Relaxed structures from a DFT study of the aqueous equilibrium [Ru(NH2OH)(H2O)5]²⁺ + NH2OH ⇌ [Ru(NH2OH)2(H2O)4]²⁺ + H2O; ligand, in any protonation state: hydroxylamine

They can include metastable forms and fragments. Learned potentials proposed many of the starting structures.

A dissolved species (14 H, 2 N, 6 O and 1 Ru atoms, charge +2, singlet), relaxed in B3LYP-D4 in a continuum of water:
23
pbc="F F F"
Ru -0.134 0.109 -0.052
N 1.912 0.209 0.199
O 2.696 -0.429 -0.821
H 2.229 -0.23 1.07
H 2.241 1.181 0.231
N -0.466 0.593 1.923
O -0.025 -0.376 2.885
H 0 1.46 2.212
H -1.468 0.732 2.106
O 0.225 -0.437 -2.145
O -2.295 0.039 -0.31
O -0.099 2.175 -0.594
O -0.129 -1.954 0.544
H 2.056 -0.566 -1.55
H 0.017 -1.207 2.371
H -0.25 -1.229 -2.447
H 0.02 0.256 -2.795
H -2.605 0.466 -1.126
H -2.667 -0.858 -0.338
H -0.891 2.673 -0.329
H -0.013 2.326 -1.55
H 0.593 -2.492 0.178
H -0.947 -2.438 0.339

A dissolved species (14 H, 2 N, 6 O and 1 Ru atoms, charge +2, singlet), relaxed in B3LYP-D4 in a continuum of water:
23
pbc="F F F"
Ru 0.153 0.154 -0.19
N 0.637 1.241 1.501
O -0.392 1.342 2.497
H 0.885 2.208 1.258
H 1.441 0.861 2.014
N 0.136 -1.612 0.87
O -0.702 -2.603 0.258
H 1.082 -2.012 0.922
H -0.197 -1.504 1.836
O -0.325 -0.95 -2.002
O 2.21 -0.228 -0.625
O 0.222 2.021 -1.306
O -1.912 0.503 0.283
H -0.641 2.455 -1.41
H -0.996 -0.532 -2.566
H -2.348 1.181 -0.261
H 2.341 -0.586 -1.52
H -1.209 1.123 2.005
H -0.569 -3.438 0.743
H -2.483 -0.283 0.23
H 2.791 0.549 -0.575
H 0.567 1.927 -2.209
H -0.69 -1.818 -1.755

A dissolved species with 12 outer waters (38 H, 2 N, 18 O and 1 Ru atoms, charge +2, singlet), relaxed in B3LYP-D4 in a continuum of water:
59
pbc="F F F"
Ru -0.416 0.984 -0.364
N -0.497 1.893 1.491
O -1.735 1.718 2.206
H -0.382 2.909 1.393
H 0.226 1.59 2.152
N -0.443 -0.877 0.552
O -0.935 -2.001 -0.21
H 0.499 -1.148 0.855
H -1.021 -0.858 1.4
O -0.282 0.267 -2.43
O 1.735 0.963 -0.387
O -0.386 2.983 -1.233
O -2.569 1.088 -0.287
H -1.218 3.108 -1.743
H -1.154 0.257 -2.898
H -2.879 1.781 -0.919
H 2.134 0.041 -0.47
H -2.368 1.486 1.488
H -0.836 -2.804 0.377
H -2.996 0.245 -0.588
H 2.029 1.446 -1.188
H 0.338 3.017 -1.894
H 0.094 -0.64 -2.531
O 1.544 -0.711 3.503
H 1.843 0.115 3.052
H 0.574 -0.607 3.632
O -3.355 -1.278 -1.278
H -4.116 -1.791 -0.967
H -2.55 -1.706 -0.902
O -1.208 -0.412 3.944
H -1.512 0.314 3.355
H -1.743 -1.18 3.692
O -2.885 2.782 -2.38
H -3.595 3.392 -2.631
H -2.956 1.999 -2.973
O 5.15 1.726 2.822
H 5.607 2.463 2.388
H 5.638 0.937 2.536
O -2.782 0.268 -3.493
H -3.147 -0.372 -2.839
H -2.971 -0.097 -4.371
O 2.439 1.57 2.225
H 2.343 1.423 1.259
H 3.406 1.635 2.396
O 2.772 -1.453 -0.59
H 2.556 -1.943 0.244
H 2.194 -1.854 -1.274
O 2.108 -2.723 1.754
H 1.285 -3.244 1.667
H 1.899 -2.02 2.422
O 1.664 2.188 -2.886
H 2.137 2.384 -3.708
H 1.039 1.456 -3.079
O 0.754 -2.24 -2.338
H 0.599 -2.947 -2.982
H 0.105 -2.374 -1.608
O -0.414 -4.057 1.413
H -0.405 -4.939 1.006
H -0.956 -4.151 2.213
